Relaxed point defects in AgCd2AlTe4 (I-4)

Each is one defect in a periodic cell, named by the atoms that it adds and removes. Nearby atoms may have rearranged, and its site needn't be the most stable one. Unless it was free, the lattice is the bulk crystal's, which may come from another functional.

Ag in place of one Al atom (Ag7Al5Cd12Te24, charge -2), relaxed in r2SCAN:
48
Lattice="3.204 -9.6119 -6.4135 3.204 9.6119 -6.4135 9.6119 -3.204 6.4135" pbc="T T T"
Cd 6.46 -3.236 -9.705
Al 9.625 -0.04 -9.618
Cd 6.393 3.203 -9.554
Te 4.719 -4.864 -8.061
Te 8.144 -1.573 -8.085
Te 4.686 1.507 -8.017
Cd 6.401 -6.494 -6.421
Ag 3.206 -3.207 -6.414
Ag 9.645 -3.187 -6.37
Cd 6.492 -0.022 -6.405
Cd 6.308 6.412 -6.391
Te 7.999 1.676 -4.866
Te 4.796 4.713 -4.855
Te 7.906 -4.691 -4.771
Te 4.871 -1.708 -4.761
Te 4.852 -8.138 -4.698
Te 14.368 -4.663 -4.722
Te 11.322 -1.706 -4.726
Cd 9.642 -6.405 -3.275
Cd 9.562 0.032 -3.303
Al 6.392 -3.199 -3.21
Al 12.839 -3.192 -3.191
Ag 6.409 3.199 -3.193
Al 12.77 3.2 -3.231
Cd 3.214 0.029 -3.138
Cd 9.607 6.381 -3.096
Te 11.375 -11.099 -1.661
Te 7.951 -8.098 -1.706
Te 11.321 -4.727 -1.661
Te 1.442 -1.676 -1.702
Te 7.895 -1.672 -1.666
Te 11.269 1.69 -1.701
Te 4.909 -4.702 -1.633
Te 4.864 1.587 -1.565
Te 7.944 4.805 -1.563
Ag 6.432 -6.449 -0.057
Cd 9.621 -9.622 -0.001
Cd 9.594 -3.19 0.004
Ag 0.007 0.004 -0.001
Ag 6.374 -0.042 0.036
Ag 12.76 0.045 -0.048
Cd 9.628 3.294 -0.016
Te 8.056 -4.914 1.63
Te 11.142 -1.483 1.644
Te 8.122 1.483 1.611
Te 11.14 -7.898 1.662
Te 4.732 -1.545 1.684
Al 9.648 0.037 3.196

Ag in place of one Al atom (Ag7Al5Cd12Te24, charge -1, atomic moments summing to 0.7 μB), relaxed in r2SCAN:
48
Lattice="3.204 -9.6119 -6.4135 3.204 9.6119 -6.4135 9.6119 -3.204 6.4135" pbc="T T T"
Cd 6.464 -3.252 -9.676
Al 9.623 -0.03 -9.619
Cd 6.396 3.21 -9.566
Te 4.726 -4.875 -8.059
Te 8.149 -1.575 -8.069
Te 4.685 1.508 -8.033
Cd 6.393 -6.493 -6.395
Ag 3.211 -3.212 -6.42
Ag 9.648 -3.197 -6.379
Cd 6.464 -0.016 -6.395
Cd 6.335 6.405 -6.401
Te 7.994 1.719 -4.882
Te 4.796 4.679 -4.881
Te 7.916 -4.693 -4.775
Te 4.867 -1.709 -4.765
Te 4.844 -8.147 -4.699
Te 14.383 -4.669 -4.715
Te 11.311 -1.713 -4.735
Cd 9.637 -6.403 -3.264
Cd 9.554 0.036 -3.279
Al 6.397 -3.194 -3.221
Al 12.831 -3.208 -3.183
Ag 6.401 3.203 -3.177
Cd 3.202 0.017 -3.146
Cd 9.63 6.407 -3.119
Te 11.375 -11.096 -1.654
Te 7.945 -8.1 -1.695
Te 11.316 -4.734 -1.654
Te 1.448 -1.683 -1.682
Te 7.888 -1.661 -1.671
Te 11.265 1.702 -1.694
Te 4.921 -4.702 -1.645
Te 4.852 1.591 -1.577
Te 7.967 4.801 -1.581
Ag 6.449 -6.43 -0.073
Ag 12.742 0.025 -0.071
Cd 9.626 -9.619 0.002
Cd 9.593 -3.188 0.003
Ag 0.004 0.005 -0.007
Ag 6.373 -0.035 0.035
Cd 9.628 3.287 0.024
Te 8.057 -4.911 1.636
Te 11.142 -1.488 1.645
Te 8.11 1.483 1.618
Te 11.142 -7.897 1.662
Te 4.725 -1.538 1.683
Al 9.582 -6.404 3.18
Al 9.647 0.034 3.193

Cd in place of one Te atom (Ag6Al6Cd13Te23, charge +4), relaxed in r2SCAN:
48
Lattice="3.204 -9.6119 -6.4135 3.204 9.6119 -6.4135 9.6119 -3.204 6.4135" pbc="T T T"
Cd 6.469 -3.176 -9.75
Te 8.282 -1.635 -8.167
Te 4.753 -4.771 -8.107
Te 4.677 1.548 -8.119
Cd 6.166 -0.431 -6.958
Ag 9.677 -3.348 -6.507
Cd 6.042 -6.192 -6.093
Te 11.376 -1.827 -4.919
Te 4.905 4.699 -4.925
Te 8.035 -4.741 -4.809
Te 14.388 -4.698 -4.801
Te 4.891 -1.707 -4.778
Te 4.784 -8.215 -4.748
Al 6.458 -9.566 -3.263
Al 6.508 -3.318 -3.285
Al 12.859 -3.233 -3.278
Cd 3.225 -6.416 -3.229
Cd 2.877 0.166 -3.163
Cd 9.608 -6.441 -3.124
Cd 10.236 -0.402 -2.881
Cd 6.056 -0.123 -2.817
Al 6.048 3.837 -2.832
Te 11.397 -11.101 -1.653
Te 4.919 -4.687 -1.726
Te 11.275 -4.623 -1.69
Te 8.026 -1.751 -1.666
Te 1.497 -1.696 -1.65
Te 8.113 4.77 -1.742
Te 7.943 -8.168 -1.633
Te 11.355 1.771 -1.64
Te 4.778 1.955 -1.543
Ag 6.809 -6.072 -0.418
Ag 12.652 -6.434 -0.185
Ag 12.796 -0.01 -0.109
Cd 9.722 -9.596 0.02
Cd 3.295 -3.131 -0.028
Ag 6.488 0.107 -0.009
Cd 9.613 3.181 0.088
Cd 9.733 -3.344 0.272
Te 4.775 -1.388 1.549
Te 11.208 -7.868 1.646
Te 11.108 -1.316 1.6
Te 8.011 -4.952 1.719
Te 8.075 1.537 1.686
Cd 6.481 -2.983 3.115
Al 9.661 -6.409 3.157
Al 9.602 0.094 3.251
Ag 9.593 -3.24 6.336

Cd in place of one Te atom (Ag6Al6Cd13Te23, charge -2), relaxed in r2SCAN:
48
Lattice="3.204 -9.6119 -6.4135 3.204 9.6119 -6.4135 9.6119 -3.204 6.4135" pbc="T T T"
Cd 6.29 -3.164 -9.553
Cd 6.278 3.191 -9.582
Te 8.157 -1.569 -8.108
Te 4.598 -4.889 -8.004
Te 4.727 1.421 -7.988
Cd 7.441 0.956 -6.964
Ag 9.389 2.91 -6.643
Cd 6.354 -6.424 -6.366
Cd 12.835 -0.042 -6.404
Cd 6.264 6.338 -6.421
Ag 3.233 3.069 -6.324
Ag 9.565 -3.098 -6.241
Ag 3.338 -3.011 -6.248
Te 5.179 -1.445 -4.887
Te 14.328 -4.696 -4.771
Te 4.849 -8.162 -4.706
Te 7.868 -4.682 -4.712
Te 11.384 -1.729 -4.687
Te 4.711 4.763 -4.684
Cd 8.008 1.86 -4.422
Al 6.451 -9.733 -3.283
Cd 9.669 -6.394 -3.273
Cd 3.34 -0.042 -3.268
Cd 9.54 0.018 -3.33
Al 12.844 -3.231 -3.169
Al 6.317 -3.107 -3.221
Al 12.757 3.13 -3.176
Al 6.385 3.333 -3.185
Cd 9.531 6.312 -3.191
Te 7.987 -8.167 -1.779
Te 11.306 -11.191 -1.701
Te 4.844 -4.703 -1.707
Te 1.485 -1.666 -1.747
Te 11.321 -4.759 -1.619
Te 7.912 -1.778 -1.612
Te 11.417 1.603 -1.559
Te 4.864 1.739 -1.611
Te 7.828 4.836 -1.475
Ag 6.402 -0.013 -0.091
Cd 9.643 3.189 -0.067
Ag 0.018 -0.022 -0.025
Cd 9.434 -3.395 0.075
Te 4.748 -1.569 1.544
Te 11.147 -7.845 1.609
Te 7.844 -5.193 1.641
Te 8.109 1.448 1.595
Te 11.06 -1.619 1.658
Al 9.611 -0.034 3.189

Cd in place of one Te atom (Ag6Al6Cd13Te23, charge -4), relaxed in r2SCAN:
48
Lattice="3.204 -9.6119 -6.4135 3.204 9.6119 -6.4135 9.6119 -3.204 6.4135" pbc="T T T"
Ag 6.469 0.008 -12.718
Cd 6.378 -3.116 -9.686
Al 9.65 -0.095 -9.549
Cd 6.536 2.965 -8.998
Te 4.683 -4.893 -8.072
Te 8.033 -1.499 -8.07
Te 4.571 1.171 -7.952
Ag 9.609 -3.175 -6.485
Cd 6.393 -6.474 -6.384
Cd 6.475 6.259 -6.309
Cd 12.818 -0.09 -6.214
Cd 7.301 2.464 -6.05
Ag 9.984 2.972 -6.019
Cd 6.726 -0.135 -5.6
Te 7.896 -4.67 -4.775
Te 14.235 -4.664 -4.796
Te 4.687 -1.913 -4.704
Te 11.102 -1.67 -4.694
Te 4.765 4.714 -4.703
Te 4.904 -8.111 -4.588
Cd 9.043 1.049 -4.21
Al 6.653 2.938 -3.518
Cd 9.587 -6.468 -3.307
Al 12.636 -3.183 -3.264
Cd 3.238 0.01 -3.154
Al 6.466 -3.069 -3.139
Al 12.909 3.162 -3.084
Cd 9.635 6.334 -3.093
Te 8.094 -1.439 -1.893
Te 11.271 1.618 -1.793
Te 8.015 -8.158 -1.652
Te 11.224 -4.818 -1.67
Te 4.939 1.721 -1.671
Te 7.847 4.688 -1.67
Te 11.375 -11.13 -1.596
Te 5.238 -4.681 -1.492
Te 1.582 -1.697 -1.529
Ag 12.887 0.034 -0.154
Cd 9.559 -3.061 -0.136
Ag 6.422 -0.094 -0.136
Cd 9.677 3.196 -0.132
Ag 12.627 -6.603 -0.006
Te 11.177 -1.46 1.638
Te 8.126 1.439 1.568
Te 4.817 -1.518 1.687
Te 8.318 -4.816 1.759
Te 11.245 -8.086 1.918
Al 9.624 -0.013 3.188

Cd in place of one Te atom (Ag6Al6Cd13Te23, charge +3, atomic moments summing to 0.5 μB), relaxed in r2SCAN:
48
Lattice="3.204 -9.6119 -6.4135 3.204 9.6119 -6.4135 9.6119 -3.204 6.4135" pbc="T T T"
Cd 6.466 -3.309 -9.722
Te 8.26 -1.679 -8.172
Te 4.669 -4.786 -8.077
Te 4.639 1.551 -8.117
Cd 6.16 -0.424 -6.979
Ag 9.66 -3.322 -6.44
Ag 3.221 -3.049 -6.434
Cd 6.102 -6.203 -6.14
Te 11.414 -1.815 -4.926
Te 4.937 4.596 -4.87
Te 14.396 -4.757 -4.777
Te 4.791 -8.194 -4.73
Te 7.973 -4.672 -4.744
Te 4.964 -1.492 -4.653
Al 6.44 -9.599 -3.258
Al 12.857 -3.266 -3.273
Cd 6.693 0.535 -3.291
Cd 3.203 -6.403 -3.218
Cd 9.61 -6.44 -3.17
Al 6.45 -3.215 -3.225
Cd 2.957 0.122 -3.097
Al 6.218 3.318 -3.027
Cd 10.169 -0.392 -2.934
Te 11.358 -11.143 -1.653
Te 4.896 -4.671 -1.705
Te 11.288 -4.661 -1.676
Te 7.941 -1.635 -1.662
Te 11.342 1.74 -1.658
Te 7.962 4.683 -1.709
Te 7.929 -8.16 -1.647
Te 1.472 -1.72 -1.614
Te 4.654 1.841 -1.487
Ag 6.81 -6.058 -0.412
Ag 6.343 0.104 -0.117
Cd 9.747 -9.552 -0.002
Cd 3.247 -3.17 0.032
Ag 12.767 -0.002 -0.049
Ag 12.785 6.374 -0.033
Cd 9.581 3.179 0.061
Cd 9.678 -3.261 0.164
Te 11.239 -7.818 1.634
Te 4.774 -1.44 1.597
Te 11.104 -1.376 1.648
Te 8.025 1.482 1.633
Te 8.036 -4.923 1.706
Al 9.655 -6.404 3.168
Cd 6.403 -3.108 3.194
Al 9.556 0.063 3.23

Cd in place of one Te atom (Ag6Al6Cd13Te23, charge -1, atomic moments summing to 0.5 μB), relaxed in r2SCAN:
48
Lattice="3.204 -9.6119 -6.4135 3.204 9.6119 -6.4135 9.6119 -3.204 6.4135" pbc="T T T"
Cd 6.323 -3.208 -9.599
Cd 6.293 3.208 -9.612
Te 8.151 -1.577 -8.135
Te 4.608 -4.876 -8.023
Te 4.716 1.468 -8.002
Cd 7.417 0.934 -7.01
Ag 9.387 2.896 -6.648
Cd 6.327 -6.399 -6.352
Cd 6.282 6.326 -6.421
Ag 9.544 -3.102 -6.267
Ag 3.355 -3.009 -6.26
Ag 3.21 3.098 -6.327
Te 5.182 -1.435 -4.893
Te 14.326 -4.68 -4.753
Te 4.85 -8.164 -4.711
Te 7.879 -4.682 -4.72
Te 11.332 -1.694 -4.705
Te 4.809 4.669 -4.671
Cd 7.997 1.847 -4.459
Al 6.457 -9.732 -3.295
Cd 9.667 -6.386 -3.263
Al 6.319 -3.114 -3.252
Cd 3.303 -0.084 -3.282
Al 12.826 -3.2 -3.166
Cd 9.6 -0.015 -3.153
Al 12.756 3.144 -3.22
Cd 9.548 6.329 -3.217
Al 6.382 3.249 -3.029
Te 7.985 -8.167 -1.786
Te 11.31 -11.202 -1.694
Te 4.864 -4.706 -1.708
Te 1.466 -1.695 -1.731
Te 11.33 -4.748 -1.622
Te 7.885 -1.743 -1.619
Te 11.379 1.636 -1.573
Te 4.811 1.688 -1.574
Te 7.843 4.84 -1.484
Ag 6.405 0.006 -0.056
Cd 9.638 -9.642 -0.007
Ag 0.019 -0.029 -0.017
Cd 9.618 3.21 -0.019
Cd 9.474 -3.36 0.053
Te 4.748 -1.573 1.537
Te 11.15 -7.838 1.589
Te 7.853 -5.169 1.597
Te 8.104 1.452 1.615
Te 11.068 -1.605 1.662
Al 9.607 -0.034 3.201

Cd in place of one Te atom (Ag6Al6Cd13Te23, charge -3, atomic moments summing to 0.4 μB), relaxed in r2SCAN:
48
Lattice="3.204 -9.6119 -6.4135 3.204 9.6119 -6.4135 9.6119 -3.204 6.4135" pbc="T T T"
Cd 6.537 -3.218 -9.652
Al 9.586 -0.07 -9.607
Cd 6.277 3.089 -9.524
Te 4.699 -4.879 -8.102
Te 7.93 -1.346 -8.074
Te 4.721 1.336 -7.972
Cd 6.418 -6.427 -6.438
Ag 3.261 -3.175 -6.366
Cd 12.786 -0.074 -6.354
Cd 6.365 6.302 -6.369
Ag 9.487 -2.888 -6.328
Ag 9.559 3.029 -6.291
Cd 7.087 1.766 -6.02
Te 14.379 -4.735 -4.775
Te 5.025 -1.672 -4.833
Cd 8.137 -0.723 -4.772
Te 4.887 -8.117 -4.741
Te 7.901 -4.681 -4.746
Te 4.882 4.573 -4.73
Te 11.302 -1.639 -4.591
Cd 9 1.728 -3.781
Cd 9.632 -6.455 -3.262
Cd 3.328 -0.04 -3.259
Al 6.689 3.014 -3.3
Al 12.839 -3.215 -3.244
Al 12.812 3.186 -3.155
Al 6.285 -3.247 -3.147
Cd 9.538 6.366 -3.103
Te 11.351 -11.133 -1.672
Te 7.921 -8.122 -1.675
Te 11.332 -4.789 -1.686
Te 7.896 -1.78 -1.709
Te 1.549 -1.683 -1.673
Te 4.934 1.684 -1.666
Te 11.23 1.682 -1.734
Te 4.885 -4.848 -1.621
Te 7.728 4.887 -1.505
Ag 6.406 -0.086 -0.102
Ag 12.81 -0.017 -0.139
Cd 9.592 3.308 -0.082
Cd 9.563 -3.256 -0.034
Ag 0.032 -0.014 -0.005
Te 4.728 -1.526 1.645
Te 11.157 -1.53 1.618
Te 8.113 1.442 1.562
Te 11.151 -7.896 1.667
Te 8.05 -4.95 1.693
Al 9.645 -0.014 3.156

Cd in place of one Al atom (Ag6Al5Cd13Te24, charge -1), relaxed in r2SCAN:
48
Lattice="3.204 -9.6119 -6.4135 3.204 9.6119 -6.4135 9.6119 -3.204 6.4135" pbc="T T T"
Cd 6.431 -3.204 -9.658
Al 9.623 -0.023 -9.619
Cd 6.397 3.205 -9.581
Te 4.714 -4.865 -8.062
Te 8.142 -1.557 -8.078
Te 4.689 1.514 -8.038
Cd 6.384 -6.45 -6.399
Ag 9.614 -3.172 -6.362
Cd 6.438 -0.036 -6.422
Cd 6.356 6.429 -6.419
Te 8.031 1.633 -4.888
Te 4.763 4.758 -4.883
Te 7.916 -4.691 -4.764
Te 4.866 -1.719 -4.762
Te 4.857 -8.139 -4.717
Te 14.362 -4.667 -4.733
Te 11.316 -1.708 -4.736
Cd 9.59 0 -3.254
Cd 9.637 -6.402 -3.25
Al 6.398 -3.199 -3.209
Al 12.83 -3.197 -3.197
Cd 3.19 0.004 -3.181
Cd 6.408 3.206 -3.203
Al 12.785 3.198 -3.227
Cd 9.638 6.406 -3.145
Te 11.37 -11.104 -1.655
Te 7.941 -8.094 -1.695
Te 11.327 -4.729 -1.658
Te 1.448 -1.675 -1.688
Te 7.895 -1.677 -1.658
Te 11.283 1.685 -1.692
Te 4.912 -4.711 -1.644
Te 4.829 1.561 -1.541
Te 7.984 4.838 -1.537
Ag 6.445 -6.418 -0.06
Ag 12.754 0.002 -0.055
Cd 9.619 -9.617 -0.002
Ag 12.811 -6.415 -0.004
Cd 9.601 -3.201 -0.001
Ag 0.004 0.004 -0.001
Ag 6.404 -0.048 0.048
Cd 9.643 3.247 0.009
Te 8.066 -4.918 1.636
Te 11.134 -1.488 1.646
Te 8.112 1.486 1.626
Te 11.138 -7.898 1.657
Te 4.731 -1.533 1.681
Al 9.641 0.03 3.2

Al in place of one Te atom (Ag6Al7Cd12Te23, charge +1), relaxed in r2SCAN:
48
Lattice="3.204 -9.6119 -6.4135 3.204 9.6119 -6.4135 9.6119 -3.204 6.4135" pbc="T T T"
Cd 6.34 3.151 -9.668
Cd 6.348 -3.268 -9.644
Te 8.129 -1.599 -8.16
Te 4.64 1.517 -8.071
Te 4.659 -4.885 -8.037
Cd 6.744 0.244 -6.603
Cd 6.406 -6.425 -6.433
Ag 3.323 -3.076 -6.352
Cd 6.252 6.444 -6.405
Ag 9.481 -3.144 -6.315
Al 7.65 2.273 -5.11
Te 4.866 -8.138 -4.784
Te 14.372 -4.703 -4.767
Te 11.357 -1.78 -4.796
Te 5.095 -1.539 -4.849
Te 4.837 4.633 -4.78
Te 7.914 -4.732 -4.718
Al 6.39 -9.66 -3.275
Al 6.409 -3.176 -3.25
Cd 3.285 0.011 -3.27
Cd 9.62 -6.421 -3.172
Al 12.834 -3.277 -3.197
Al 12.799 3.172 -3.247
Cd 9.553 6.451 -3.193
Al 6.512 3.369 -3.101
Cd 10.071 -0.452 -2.746
Te 1.463 -1.638 -1.755
Te 11.316 -11.152 -1.665
Te 7.886 -8.168 -1.678
Te 4.791 -4.674 -1.705
Te 4.952 1.734 -1.701
Te 11.309 -4.744 -1.61
Te 7.851 -1.688 -1.589
Te 11.3 1.749 -1.598
Te 7.892 4.892 -1.5
Ag 6.343 -6.412 -0.252
Cd 9.665 -9.594 0.008
Ag 12.711 -0.052 0.006
Ag 6.353 0.072 -0.008
Cd 9.495 -3.322 0.067
Cd 9.532 3.241 0.076
Te 11.175 -7.839 1.607
Te 4.712 -1.505 1.576
Te 7.874 -5.068 1.664
Te 11.065 -1.558 1.654
Te 8.055 1.465 1.672
Al 9.603 -0.007 3.217
Ag 9.618 -3.214 6.381

Al in place of one Te atom (Ag6Al7Cd12Te23, charge +3), relaxed in r2SCAN:
48
Lattice="3.204 -9.6119 -6.4135 3.204 9.6119 -6.4135 9.6119 -3.204 6.4135" pbc="T T T"
Cd 6.472 -3.387 -9.715
Te 8.131 -1.627 -8.172
Te 4.619 1.556 -8.19
Te 4.715 -4.895 -8.09
Cd 6.035 -0.422 -6.858
Cd 6.452 -6.46 -6.516
Ag 3.269 -3.205 -6.422
Ag 9.454 -3.158 -6.324
Te 11.417 -1.873 -4.913
Te 4.914 4.564 -4.936
Te 4.882 -8.121 -4.837
Te 7.918 -4.779 -4.764
Te 14.44 -4.776 -4.782
Te 4.879 -1.718 -4.721
Al 9.137 3.007 -3.679
Cd 3.26 -6.42 -3.275
Al 12.85 -3.342 -3.268
Al 6.502 3.285 -3.285
Al 6.347 -9.58 -3.245
Al 6.4 -3.298 -3.248
Cd 3.19 0.049 -3.243
Cd 9.52 -6.463 -3.127
Cd 9.981 -0.694 -2.915
Te 10.96 1.801 -1.937
Te 5.027 1.693 -1.806
Te 11.329 -4.797 -1.665
Te 1.468 -1.648 -1.685
Te 11.363 -11.087 -1.592
Te 7.776 -8.118 -1.562
Te 4.881 -4.745 -1.64
Te 7.766 -1.703 -1.625
Te 7.894 4.851 -1.626
Cd 9.603 -3.211 -0.136
Cd 9.634 -9.538 -0.01
Ag 6.468 -6.283 0.014
Cd 3.159 -3.175 -0.045
Ag 12.731 -0.196 0.015
Ag 6.322 0.062 -0.007
Ag 12.811 6.394 -0.011
Cd 9.454 3.262 0.195
Te 11.168 -7.877 1.637
Te 11.006 -1.538 1.64
Te 4.659 -1.441 1.6
Te 7.972 1.457 1.69
Te 7.994 -4.851 1.798
Al 9.678 -6.414 3.176
Al 9.578 0.037 3.212
Cd 6.327 -2.904 3.296

Al in place of one Te atom (Ag6Al7Cd12Te23, charge +5), relaxed in r2SCAN:
48
Lattice="3.204 -9.6119 -6.4135 3.204 9.6119 -6.4135 9.6119 -3.204 6.4135" pbc="T T T"
Cd 6.311 -3.319 -9.747
Al 9.529 0.024 -9.668
Te 8.141 -1.71 -8.249
Te 4.628 1.519 -8.214
Te 4.672 -4.876 -8.082
Cd 6.077 -0.459 -6.926
Cd 6.265 -6.465 -6.404
Ag 3.277 -3.158 -6.416
Ag 9.338 -3.046 -6.233
Ag 3.23 2.684 -6.223
Te 11.435 -1.888 -4.982
Te 4.754 4.62 -5
Te 14.385 -4.726 -4.856
Te 4.781 -8.175 -4.786
Te 7.907 -4.818 -4.803
Te 4.907 -1.682 -4.762
Cd 3.24 -6.412 -3.251
Al 6.403 -3.286 -3.321
Al 12.814 -3.342 -3.282
Cd 3.151 -0.052 -3.269
Cd 9.496 -6.472 -3.142
Cd 9.934 -0.638 -3.088
Al 9.778 3.472 -3.062
Al 5.77 3.551 -2.946
Te 11.153 1.694 -1.813
Te 7.889 4.687 -1.788
Te 4.93 -4.756 -1.698
Te 11.325 -4.829 -1.704
Te 1.505 -1.715 -1.654
Te 7.76 -1.634 -1.737
Te 11.389 -11.124 -1.557
Te 7.822 -8.186 -1.61
Te 4.836 1.605 -1.645
Cd 9.755 -2.997 -0.377
Ag 6.75 -6.127 -0.236
Cd 3.234 -3.255 -0.09
Ag 0.038 -0.071 -0.057
Cd 9.664 -9.541 -0.024
Ag 6.369 -0.021 0
Cd 9.475 3.13 0.339
Te 4.591 -1.434 1.532
Te 11.221 -7.899 1.589
Te 10.941 -1.625 1.716
Te 7.925 1.384 1.723
Te 8.076 -4.838 1.771
Al 9.803 -6.452 3.155
Cd 6.347 -2.686 3.205
Al 9.566 0.026 3.247

Al in place of one Te atom (Ag6Al7Cd12Te23, charge -1), relaxed in r2SCAN:
48
Lattice="3.204 -9.6119 -6.4135 3.204 9.6119 -6.4135 9.6119 -3.204 6.4135" pbc="T T T"
Cd 6.336 -3.194 -9.568
Te 8.163 -1.539 -8.109
Te 4.63 -4.892 -8.015
Te 4.73 1.523 -8.043
Cd 7.227 0.803 -6.816
Ag 9.207 2.828 -6.557
Cd 6.274 6.349 -6.454
Cd 6.407 -6.416 -6.4
Cd 12.815 -0.018 -6.414
Ag 9.597 -3.095 -6.278
Ag 3.398 -2.99 -6.273
Ag 3.216 3.065 -6.28
Te 5.227 -1.418 -4.879
Te 4.861 -8.148 -4.767
Te 14.343 -4.691 -4.752
Te 7.913 -4.682 -4.731
Te 11.345 -1.682 -4.669
Te 4.799 4.713 -4.689
Al 8.086 1.812 -4.435
Al 6.44 -9.69 -3.296
Cd 3.116 -6.376 -3.268
Cd 3.321 -0.057 -3.278
Cd 9.653 -6.391 -3.225
Al 12.844 -3.207 -3.174
Al 6.378 -3.116 -3.237
Cd 9.542 0.067 -3.244
Al 12.731 3.116 -3.204
Al 6.447 3.269 -3.182
Cd 9.524 6.337 -3.206
Te 1.459 -1.679 -1.77
Te 11.285 -11.189 -1.691
Te 7.911 -8.13 -1.736
Te 4.861 -4.701 -1.727
Te 11.347 -4.746 -1.609
Te 7.929 -1.751 -1.607
Te 4.904 1.701 -1.646
Te 11.406 1.6 -1.536
Te 7.846 4.805 -1.503
Ag 6.412 -0.013 -0.058
Cd 9.634 3.188 -0.017
Cd 9.441 -3.409 0.062
Te 4.727 -1.556 1.545
Te 11.145 -7.804 1.563
Te 7.783 -5.219 1.614
Te 8.09 1.455 1.638
Te 11.042 -1.635 1.668
Al 9.604 -0.038 3.207
Ag 9.62 -3.237 6.374

Al in place of one Te atom (Ag6Al7Cd12Te23, charge -3), loosely relaxed in r2SCAN:
48
Lattice="3.204 -9.6119 -6.4135 3.204 9.6119 -6.4135 9.6119 -3.204 6.4135" pbc="T T T"
Cd 6.449 -3.17 -9.625
Al 9.593 -0.057 -9.583
Cd 6.349 3.135 -9.493
Te 4.694 -4.885 -8.071
Te 8.023 -1.454 -8.036
Te 4.677 1.376 -8.046
Ag 3.296 3.213 -6.484
Cd 6.398 -6.468 -6.405
Ag 9.531 -3.137 -6.425
Cd 12.74 -0.047 -6.367
Cd 6.399 6.318 -6.35
Cd 6.542 0.258 -5.986
Al 8.106 1.973 -4.974
Te 7.876 -4.693 -4.76
Te 14.331 -4.71 -4.778
Te 4.82 -1.767 -4.804
Te 4.862 -8.146 -4.715
Te 11.215 -1.721 -4.718
Te 4.842 4.682 -4.699
Cd 9.292 0.27 -3.474
Al 6.603 3.086 -3.363
Cd 9.625 -6.456 -3.306
Al 12.785 -3.19 -3.268
Al 6.314 -3.207 -3.19
Cd 3.297 0.016 -3.187
Al 12.849 3.205 -3.155
Cd 9.596 6.343 -3.151
Te 11.335 -11.115 -1.658
Te 7.935 -8.086 -1.7
Te 11.296 -4.758 -1.713
Te 7.898 -1.735 -1.692
Te 11.372 1.664 -1.675
Te 4.936 -4.79 -1.615
Te 1.559 -1.673 -1.633
Te 4.953 1.719 -1.646
Te 7.845 4.774 -1.59
Ag 6.392 -0.065 -0.066
Cd 9.656 3.224 -0.107
Ag 12.743 -6.454 -0.028
Cd 9.638 -3.165 -0.018
Ag 0.004 -0.012 -0.011
Ag 6.515 -6.408 0.055
Te 11.204 -1.461 1.647
Te 8.139 1.444 1.562
Te 11.128 -7.944 1.685
Te 8.183 -4.875 1.685
Te 4.744 -1.513 1.673
Al 9.64 -0.002 3.178

Al in place of one Te atom (Ag6Al7Cd12Te23, charge +4, atomic moments summing to 0.5 μB), relaxed in r2SCAN:
48
Lattice="3.204 -9.6119 -6.4135 3.204 9.6119 -6.4135 9.6119 -3.204 6.4135" pbc="T T T"
Cd 6.365 -3.311 -9.742
Al 9.549 0.042 -9.622
Te 8.156 -1.693 -8.198
Te 4.649 1.498 -8.197
Te 4.7 -4.873 -8.085
Cd 6.071 -0.48 -6.862
Cd 6.323 -6.451 -6.415
Ag 3.279 -3.184 -6.405
Ag 9.497 -3.204 -6.361
Te 11.441 -1.899 -4.974
Te 4.797 4.648 -5.019
Te 14.39 -4.756 -4.856
Te 4.825 -8.145 -4.771
Te 7.932 -4.789 -4.792
Te 4.885 -1.712 -4.705
Al 9.429 3.121 -3.642
Al 6.416 -3.299 -3.264
Al 12.836 -3.35 -3.285
Cd 3.113 0.001 -3.281
Cd 3.249 -6.397 -3.228
Cd 9.496 -6.453 -3.109
Cd 9.969 -0.668 -3.034
Al 5.869 3.574 -2.981
Te 11.056 1.756 -1.924
Te 7.972 4.661 -1.861
Te 11.343 -4.814 -1.683
Te 7.781 -1.659 -1.686
Te 4.868 1.631 -1.694
Te 11.377 -11.087 -1.565
Te 4.959 -4.788 -1.619
Te 1.491 -1.672 -1.642
Te 7.764 -8.098 -1.534
Cd 9.665 -3.138 -0.244
Cd 3.262 -3.179 -0.089
Cd 9.642 -9.516 -0.021
Ag 12.774 -0.337 0.038
Ag 0.023 -0.019 -0.017
Ag 6.369 0.024 0.003
Ag 6.481 -6.309 0.159
Cd 9.499 3.129 0.211
Te 11.197 -7.887 1.634
Te 4.641 -1.409 1.594
Te 10.978 -1.538 1.651
Te 7.943 1.444 1.722
Te 8.147 -4.764 1.781
Al 9.746 -6.414 3.18
Cd 6.409 -2.804 3.191
Al 9.572 0.043 3.231

Al in place of one Te atom (Ag6Al7Cd12Te23, charge -2, atomic moments summing to 0.4 μB), relaxed in r2SCAN:
48
Lattice="3.204 -9.6119 -6.4135 3.204 9.6119 -6.4135 9.6119 -3.204 6.4135" pbc="T T T"
Al 9.63 -0.08 -9.68
Cd 6.361 -3.191 -9.597
Cd 6.318 3.207 -9.623
Te 8.115 -1.522 -8.105
Te 4.698 1.478 -8.061
Te 4.641 -4.876 -8.027
Ag 9.213 2.804 -6.576
Cd 7.024 0.638 -6.542
Cd 6.384 -6.422 -6.387
Cd 12.794 -0.026 -6.41
Ag 3.248 3.124 -6.35
Cd 6.322 6.345 -6.415
Ag 3.317 -3.056 -6.291
Ag 9.558 -3.107 -6.325
Te 5.12 -1.516 -4.867
Te 14.337 -4.697 -4.773
Te 4.853 -8.15 -4.746
Te 7.894 -4.679 -4.732
Te 11.308 -1.7 -4.7
Te 4.819 4.707 -4.689
Al 8.088 1.855 -4.514
Cd 9.5 0.112 -3.309
Cd 9.643 -6.393 -3.239
Al 12.822 -3.208 -3.214
Al 6.352 -3.135 -3.215
Cd 3.342 -0.025 -3.243
Al 6.48 3.22 -3.215
Al 12.774 3.18 -3.201
Cd 9.577 6.298 -3.216
Te 11.301 -11.166 -1.696
Te 7.914 -8.125 -1.736
Te 4.873 -4.727 -1.698
Te 1.511 -1.665 -1.727
Te 11.337 -4.74 -1.637
Te 7.938 -1.76 -1.626
Te 11.422 1.641 -1.58
Te 4.911 1.722 -1.609
Te 7.846 4.815 -1.521
Ag 6.428 -0.036 -0.068
Cd 9.635 3.198 -0.064
Cd 9.516 -3.331 0.09
Te 11.135 -7.847 1.598
Te 7.92 -5.132 1.592
Te 4.746 -1.547 1.586
Te 8.104 1.463 1.618
Te 11.116 -1.559 1.673
Al 9.62 -0.016 3.2
Ag 9.618 -3.225 6.371
